Computed properties of LaZnGa2Al4 (P4/mmm)

LaZnGa2Al4 was built from LaAuGa2Al4 (P4/mmm; itself a constructed crystal) by replacing Au by Zn.

How was it computed?
The geometry is from r2SCAN (500 eV cutoff) under symmetry constraints. Values from the hybrid HSE06 and PBEsol follow a separate relaxation.

Computing times, on virtual CPUs of a shared AMD EPYC server
Method | k-points | One run
r2SCAN | 8×8×5 | 48 s on 1 CPU
PBEsol | 8×8×5 | 28 s on 1 CPU
r2SCAN+SOC | 8×8×5 | 76 s on 1 CPU
HSE06 | 7×7×4 | 38 s on 4 CPUs
One run is the wall time to compute the 8-atom cell from scratch, at fixed geometry with those k-points, plus any analysis of its bands, orbitals and charges, which differs between methods.

The resistivity is only the part that phonons cause in a perfect, ordered crystal, by the Boltzmann equation with harmonic phonons and no thermal expansion. In tests, half of 74 compounds measured 1.1 to 2 times r2SCAN's value, or 1.2 to 2.1 times PBEsol's, in part from their defects. A quarter measured more, carbides often several times as much, and a few about a third less than was computed. The mean over directions is the inverse of the mean conductivity, and is near a polycrystal's value. HSE06 tends to make a metal's bands too wide and its moments too large, so a GGA is often nearer to measurement.

What does the calculation predict?
Property | r2SCAN | HSE06 | PBEsol
Formation energy (eV/atom) | −0.335 | −0.319 | −0.299
Volume per atom (Å³) | 19.29 | 19.50 | 18.96
Resistivity from phonons at 300 K (mean over directions), in μΩ cm | 19.1 | n/a | 18.4
Bulk modulus (GPa) | n/a | 74 | 77

It has no band gap in r2SCAN. It has none in HSE06 either.

What is known of its stability?
At 0 K, r2SCAN finds no imaginary vibration in a supercell of 144 atoms.

Where are the atoms?
data_LaZnGa2Al4
_symmetry_space_group_name_H-M 'P4/mmm'
_symmetry_Int_Tables_number 123
_cell_length_a 4.433
_cell_length_b 4.433
_cell_length_c 7.852
_cell_angle_alpha 90
_cell_angle_beta 90
_cell_angle_gamma 90
loop_
_atom_site_label
_atom_site_fract_x
_atom_site_fract_y
_atom_site_fract_z
Al1 0 0.5 0.3286
Ga1 0.5 0.5 0.1561
La1 0 0 0
Zn1 0 0 0.5